Relaxed surfaces of LiSiNbO5 (Cmme)

Miller indices refer to the conventional cell with roughly a = 9.2 Å, b = 9.2 Å, c = 4.2 Å. A slab's termination, or an adsorbate's site, needn't be the most stable one. Unless it was free, the lattice is the bulk crystal's, which may come from another functional.

A (001) slab (6 Li, 6 Nb, 30 O and 6 Si atoms), relaxed in PBEsol:
48
Lattice="6.6266 0 0 -0.1687 6.6245 0 0 0 27.3143" pbc="T T F"
Li 3.456 3.09 7.623
O 4.72 1.859 8.216
O 1.702 2.971 8.408
O 3.531 4.847 8.408
O 1.757 0.224 8.576
O 6.279 4.862 8.576
Nb 1.545 4.954 8.962
Si 1.629 1.647 9.395
Si 4.853 4.954 9.395
Nb 4.88 1.702 9.948
O 0.229 1.635 10.23
O 4.83 6.353 10.23
O 2.927 1.746 10.393
O 4.787 3.654 10.393
O 1.619 4.882 10.715
Li 3.136 3.403 11.474
Li 6.506 0.118 11.628
O 4.977 1.609 12.398
O 1.584 3.039 12.749
O 3.46 4.964 12.749
O 1.568 0.31 12.761
O 6.188 5.049 12.761
Nb 1.516 4.982 13.146
Si 1.592 1.678 13.657
Si 4.821 4.991 13.657
Nb 4.914 1.669 14.169
O 0.231 1.652 14.566
O 2.959 1.737 14.553
O 4.797 3.622 14.553
O 4.813 6.352 14.566
O 1.579 4.921 14.916
Li 3.108 3.43 15.686
Li 6.533 0.091 15.84
O 5.016 1.57 16.599
O 1.558 0.342 16.921
O 6.156 5.058 16.921
O 1.601 3.041 17.084
O 3.458 4.947 17.084
Nb 1.483 5.015 17.366
Si 1.624 1.641 17.919
Si 4.858 4.959 17.919
Nb 4.942 1.642 18.352
O 3.05 1.55 18.738
O 4.986 3.536 18.738
O 0.302 1.535 18.907
O 4.931 6.283 18.907
O 1.322 5.171 19.098
Li 0.059 6.403 19.691

A (111) slab (12 Li, 12 Nb, 60 O and 12 Si atoms), relaxed in PBEsol:
96
Lattice="7.8338 0 0 -0.2854 13.2502 0 0 0 25.3818" pbc="T T F"
O 3.371 3.602 7.259
O 3.612 6.509 7.328
O 3.524 10.152 7.252
O 3.254 13.155 7.312
Li 1.357 3.737 7.822
Nb 3.505 1.707 7.906
Nb 3.455 8.349 7.943
O 5.465 11.899 7.904
O 5.647 4.884 7.964
Si 4.094 5.013 7.99
Si 3.93 11.668 7.956
O 1.726 1.833 8.533
O 1.697 8.273 8.532
O 0.64 4.971 9.056
Li 6.696 5.78 9.076
O 0.378 11.768 9.073
Li 6.53 12.643 9.067
O 4.499 1.791 9.333
O 4.426 8.433 9.405
O 3.18 11.552 9.441
O 3.341 4.948 9.491
O 7.338 8.303 9.999
O 7.478 1.702 10.056
Si 1.116 8.348 10.085
Si 1.253 1.734 10.15
Nb 1.463 11.663 10.411
Nb 1.654 5.044 10.517
Li 3.925 3.292 10.727
O 1.728 9.697 10.736
Li 3.772 9.966 10.707
O 1.844 0.384 10.812
O 1.9 3.076 10.802
O 1.646 6.994 10.836
O 5.882 6.254 10.938
O 5.735 12.896 10.987
O 5.823 3.565 11.15
O 5.704 10.193 11.154
Nb 6.06 1.574 11.428
Nb 5.926 8.203 11.36
O 0.154 5.015 11.847
Si 6.352 4.95 11.827
Si 6.247 11.575 11.832
O 0.039 11.654 11.868
O 4.206 1.655 12.054
O 4.089 8.254 12.065
O 2.806 11.738 12.446
O 2.911 5.135 12.505
Li 1.114 0.024 12.691
Li 0.971 6.649 12.691
O 6.971 1.56 12.936
O 6.865 8.163 12.876
O 5.688 5.044 13.317
O 5.571 11.643 13.328
O 1.904 1.644 13.514
Si 3.529 1.723 13.549
O 1.789 8.283 13.535
Si 3.425 8.348 13.554
Nb 3.851 5.095 14.022
Nb 3.717 11.725 13.953
O 4.073 3.105 14.228
O 3.953 9.734 14.231
O 4.042 0.402 14.395
O 3.895 7.044 14.444
O 0.297 6.304 14.546
O 0.215 3.602 14.646
O 0.043 10.222 14.58
O 0.099 12.914 14.57
Li 6.005 3.332 14.675
Li 5.851 10.006 14.655
Nb 0.289 8.254 14.865
Nb 0.48 1.636 14.971
Si 0.69 11.564 15.231
Si 0.827 4.951 15.297
O 2.299 11.596 15.326
O 2.439 4.995 15.383
O 6.597 1.746 15.941
O 6.436 8.35 15.89
O 5.351 4.865 15.977
O 5.278 11.507 16.049
Li 3.247 0.655 16.314
O 1.565 1.53 16.308
Li 3.081 7.518 16.306
O 1.303 8.327 16.326
O 0.246 5.025 16.849
O 0.217 11.466 16.849
Si 5.847 1.63 17.426
Nb 6.322 4.95 17.439
Si 5.683 8.285 17.392
O 4.13 8.414 17.417
O 4.312 1.4 17.478
Nb 6.272 11.591 17.476
Li 0.586 9.561 17.56
O 6.523 0.143 18.07
O 6.253 3.146 18.13
O 6.165 6.789 18.054
O 6.406 9.697 18.123

A (010) slab (6 Li, 6 Nb, 30 O and 6 Si atoms), relaxed in PBEsol with the first 20 atoms held:
48
Lattice="4.1781 0 0 0 9.2514 0 0 0 29.015" pbc="T T F"
Li 2.089 0 12.135
Si 0 2.313 12.135
Li 2.089 4.626 12.135
Si 0 6.939 12.135
O 0.904 1.332 13.08
O 3.274 3.294 13.08
O 3.274 5.958 13.08
O 0.904 7.919 13.08
Nb 0.532 0 14.507
O 2.933 0 14.507
O 1.245 4.626 14.507
Nb 3.646 4.626 14.507
O 0.904 1.332 15.935
O 3.274 3.294 15.935
O 3.274 5.958 15.935
O 0.904 7.919 15.935
Li 2.089 0 16.88
Si 0 2.313 16.88
Li 2.089 4.626 16.88
Si 0 6.939 16.88
Li 3.031 2.784 7.848
O 1.02 2.965 8.035
O 3.187 0.992 8.238
O 1.271 5.795 8.5
O 3.478 7.445 8.828
Nb 0.835 4.086 9.376
Si 0.754 7.009 9.413
O 3.16 4.089 9.488
Nb 3.187 9.198 9.625
O 1.231 8.618 9.674
O 0.844 6.181 10.923
O 3.343 1.318 11.097
O 0.987 3.284 11.236
O 3.194 7.947 11.368
O 3.194 7.947 17.647
O 0.987 3.284 17.779
O 3.343 1.318 17.918
O 0.844 6.181 18.092
O 1.231 8.618 19.341
Nb 3.187 9.198 19.39
O 3.16 4.089 19.527
Nb 0.835 4.086 19.639
Si 0.754 7.009 19.602
O 3.478 7.445 20.187
O 1.271 5.795 20.515
O 3.187 0.992 20.777
O 1.02 2.965 20.98
Li 3.031 2.784 21.167

A (021) slab (8 Li, 8 Nb, 40 O and 8 Si atoms), relaxed in PBEsol:
64
Lattice="7.8338 0 0 -2.3711 7.4664 0 0 0 27.431" pbc="T T F"
O 2.912 2.647 7.173
O 4.238 4.857 7.933
O -1.464 6.652 8.494
Li 5.576 1.141 8.577
O 0.482 2.087 8.63
Nb 3.641 3.104 8.654
Li 0.752 3.884 8.878
Si 4.963 5.887 8.896
O 5.676 2.945 9.229
O 4.152 7.265 9.243
O 3.831 1.145 9.284
Nb 0.466 0.695 9.664
O 2.406 3.704 9.933
O 5.311 5.243 10.394
Si 6.123 3.817 10.532
Si 3.582 0.289 10.634
O -0.118 4.112 10.585
O 1.673 6.2 10.575
O 1.953 0.282 10.852
O 7.264 0.924 11.427
Nb 1.523 4.599 11.623
O 4.315 0.951 11.932
O 5.688 3.128 11.939
Li -1.533 6.896 12.155
O 1.715 2.732 12.414
Li 3.718 2.866 12.389
O 3.329 4.816 12.439
Nb 6.042 1.393 12.776
O 0.61 5.288 13.088
O 5.767 5.535 13.435
O 1.725 0.344 13.725
Si 4.142 5.532 13.656
O 3.738 7.123 13.706
Si 1.321 1.934 13.775
O -0.304 1.932 13.996
O 4.853 2.178 14.343
Nb -0.58 6.073 14.655
O 2.134 2.65 14.992
Li 1.745 4.6 15.042
O 3.748 4.734 15.017
Li 6.996 0.57 15.276
O -0.225 4.338 15.492
O 1.148 6.516 15.499
Nb 3.94 2.867 15.808
O -1.801 6.543 16.004
O 3.51 7.184 16.579
O 5.581 3.354 16.846
Si 1.881 7.177 16.797
O 3.79 1.266 16.856
Si -0.66 3.65 16.899
O 0.152 2.224 17.037
O 3.056 3.762 17.498
Nb 4.996 6.771 17.767
O 1.632 6.321 18.147
O 1.311 0.201 18.188
O -0.213 4.522 18.202
Si 0.5 1.579 18.535
Li 4.71 3.582 18.553
Nb 1.822 4.362 18.777
O 4.981 5.379 18.801
O 6.927 0.815 18.937
Li -0.113 6.325 18.854
O 1.224 2.609 19.498
O 2.551 4.819 20.258

A (021) slab (12 Li, 12 Nb, 60 O and 12 Si atoms), relaxed in PBEsol:
96
Lattice="7.8338 0 0 -2.3711 7.4664 0 0 0 33.7025" pbc="T T F"
O 2.411 2.996 7.428
O 4.416 4.675 7.895
O -1.398 6.584 8.411
Li 5.749 1.089 8.567
O 0.341 1.941 8.637
Li 0.933 3.68 8.608
Nb 3.638 3.016 8.669
Si 5.081 5.753 8.847
O 3.871 1.007 9.012
O 4.198 7.083 9.221
O 5.706 2.812 9.301
Nb 0.495 0.552 9.654
O 2.746 3.549 10.161
Si 3.669 0.221 10.433
O 5.519 5.19 10.358
O 1.713 6.121 10.44
Si 6.271 3.73 10.502
O 0.047 3.973 10.469
O 2.06 0.273 10.773
O 7.296 0.824 11.395
O 4.439 0.979 11.663
Nb 1.512 4.627 11.659
Li 3.735 2.952 11.966
O 5.835 3.161 11.973
Li -1.054 6.58 12.168
O 3.337 4.909 12.429
O 1.743 2.785 12.47
Nb 6.089 1.353 12.673
O 0.507 5.381 12.958
O 5.702 5.659 13.622
O 1.828 0.36 13.718
Si 4.064 5.614 13.697
Si 1.326 1.919 13.776
O 3.593 7.183 13.777
O -0.304 1.874 13.93
O 4.787 2.194 14.28
Nb -0.66 6.204 14.854
O 3.627 4.76 15.025
O 2.026 2.638 15.072
Li 6.877 0.657 15.332
Li 1.638 4.57 15.389
O -0.368 4.356 15.54
O 1.184 6.5 15.561
Nb 3.889 2.901 15.654
O -1.643 6.881 16.184
O -0.381 1.922 16.837
Si -0.851 3.487 16.844
O 3.492 7.254 16.831
O 3.758 1.338 16.866
O 5.348 3.473 16.871
Si 1.857 7.24 16.859
O 2.649 3.846 17.518
Nb 7.322 0.36 18.049
O -0.178 4.228 18.142
O 1.374 6.371 18.163
Li -0.632 6.157 18.313
Li 4.334 2.604 18.371
O 1.351 0.623 18.631
O 5.213 5.968 18.678
Nb 1.666 4.523 18.849
O 6.424 1.067 19.422
O 3.681 1.387 19.772
Si 2.051 1.342 19.927
O 5.246 3.544 19.925
O 1.549 2.901 19.985
Si 4.775 5.113 20.005
O 3.138 5.069 20.08
O 0.499 5.346 20.745
Nb 5.122 1.908 21.029
O 1.634 0.476 21.232
O 5.503 5.818 21.273
Li 2.06 4.147 21.535
O 5.376 0.1 21.73
Li 7.476 0.308 21.737
O 6.772 2.282 22.039
Nb -0.506 6.1 22.043
O 3.915 2.437 22.308
O 1.317 2.987 22.93
O 0.959 6.754 23.234
Si 2.569 6.997 23.2
Si -0.292 3.04 23.269
O -0.707 4.607 23.262
O 3.321 5.537 23.345
O -1.74 7.178 23.542
Nb 2.883 2.708 24.048
O 5.505 0.449 24.401
O 4.642 3.644 24.481
O -0.494 2.254 24.69
Si 3.759 4.975 24.855
Nb 7.573 0.244 25.034
O 3.036 1.319 25.066
Li 5.462 2.172 25.136
Li 0.073 7.047 25.094
O 2.404 4.143 25.292
O 4.424 6.052 25.807
O 0.966 0.265 26.275

A (111) slab (6 Li, 6 Nb, 30 O and 6 Si atoms), relaxed in PBEsol with the first 21 atoms held:
48
Lattice="6.6266 0 0 0.1687 7.832 0 0 0 25.2858" pbc="T T F"
O 6.374 1.847 10.828
O 3.651 1.919 10.782
Li 3.398 3.916 10.924
O 0.422 5.985 11.02
O 3.145 5.913 11.065
Nb 5.096 6.147 11.357
O 1.606 0.234 11.846
Si 1.783 6.431 11.807
O 5.004 4.299 12.083
O 1.699 2.965 12.521
Li 6.627 1.114 12.691
O 5.096 7.095 12.861
O 1.791 5.762 13.299
O 5.02 1.995 13.536
Si 5.012 3.63 13.574
Nb 1.699 3.914 14.025
O 3.651 4.148 14.316
O 6.374 4.076 14.362
Li 3.398 6.145 14.458
O 2.976 0.31 14.599
O 0.253 0.382 14.554
O 3.143 3.539 7.284
O 0.229 3.671 7.364
Li 2.955 1.524 7.938
Nb 5.025 3.637 7.938
O 1.738 5.769 7.973
Si 1.724 4.214 8.053
O 4.921 1.863 8.544
O 1.705 0.744 9.09
Li 0.929 6.852 9.133
O 4.953 4.624 9.358
O 1.818 3.44 9.515
O 5.17 7.546 9.939
Si 5.006 1.308 10.142
Nb 1.695 1.733 10.585
Nb 4.944 0.543 15.022
Si 1.624 0.874 15.297
O 1.616 2.505 15.364
O 1.804 5.39 15.926
O 4.97 6.655 15.908
O 5.093 1.59 16.373
Li 6.172 3.174 16.358
O 1.589 0.305 16.835
O 5.119 4.242 17.23
Si 5.053 5.786 17.355
Nb 1.756 6.358 17.404
O 6.564 6.287 18.032
O 3.56 6.238 18.083
